Relaxed structures: P63/mmc V2GaC(0001) on P63/mmc Ti(0001)

1 cell of V2GaC(0001) on 1 of Ti(0001), with [2-1-10] along [11-20]; the film is strained by +0.6% and +0.6% in the plane and −0.4% along its normal. The learned potential PET-MAD placed the film on the substrate, for up to three pairs of terminations. DFT then relaxed up to 6 Å on each side of the interface, with the rest of the substrate held and the rest of the film rigid, and the same atoms of each slab alone.

The interface (2 C, 2 Ga, 5 Ti and 4 V atoms), relaxed in r2SCAN+rVV10:
13
Lattice="2.93 0 0 -1.465 2.5375 0 0 0 35.84" pbc="T T F"
Ti 1.456 0.847 6.891
Ti 0 1.69 9.062
Ti 1.465 0.846 11.422
Ti 0.051 1.724 13.715
Ti 1.532 0.896 16.024
V 0.855 2.195 18.326
C -0.599 1.359 19.425
V 0.878 0.521 20.522
Ga 0.882 2.212 22.606
V 0.885 0.523 24.683
C -0.58 1.369 25.776
V 0.886 2.215 26.869
Ga 0.888 0.525 28.944

The slab of P63/mmc Ti(0001) alone (5 Ti atoms), relaxed in r2SCAN+rVV10:
5
Lattice="2.93 0 0 -1.465 2.5375 0 0 0 22.4" pbc="T T F"
Ti 1.456 0.847 6.672
Ti 0 1.69 8.843
Ti 1.465 0.846 11.202
Ti -0.007 1.696 13.559
Ti 1.443 0.857 15.712

The strained slab of P63/mmc V2GaC(0001) alone (2 C, 2 Ga and 4 V atoms), relaxed in r2SCAN+rVV10:
8
Lattice="2.93 0 0 -1.465 2.5375 0 0 0 24" pbc="T T F"
V 0.909 2.237 6.725
C -0.558 1.393 7.735
V 0.909 0.546 8.859
Ga 0.909 2.237 10.951
V 0.91 0.545 13.021
C -0.555 1.391 14.115
V 0.911 2.237 15.207
Ga 0.913 0.547 17.283

The interface (2 C, 2 Ga, 5 Ti and 4 V atoms), relaxed in r2SCAN+rVV10:
13
Lattice="2.93 0 0 -1.465 2.5375 0 0 0 35.84" pbc="T T F"
Ti 1.456 0.847 6.977
Ti 0 1.69 9.148
Ti 1.465 0.846 11.508
Ti -0.006 1.689 13.828
Ti 1.461 0.838 16.064
Ga 1.456 2.53 18.295
V 1.458 0.838 20.402
C -0.007 1.683 21.484
V 1.459 2.528 22.584
Ga 1.457 0.836 24.663
V 1.46 2.527 26.757
C -0.007 1.681 27.85
V 1.457 0.835 28.879

The strained slab of P63/mmc V2GaC(0001) alone (2 C, 2 Ga and 4 V atoms), relaxed in r2SCAN+rVV10:
8
Lattice="2.93 0 0 -1.465 2.5375 0 0 0 24" pbc="T T F"
Ga 1.453 2.526 6.72
V 1.451 0.834 8.809
C -0.012 1.679 9.904
V 1.453 2.524 10.996
Ga 1.451 0.832 13.066
V 1.453 2.523 15.16
C -0.013 1.677 16.253
V 1.451 0.831 17.282
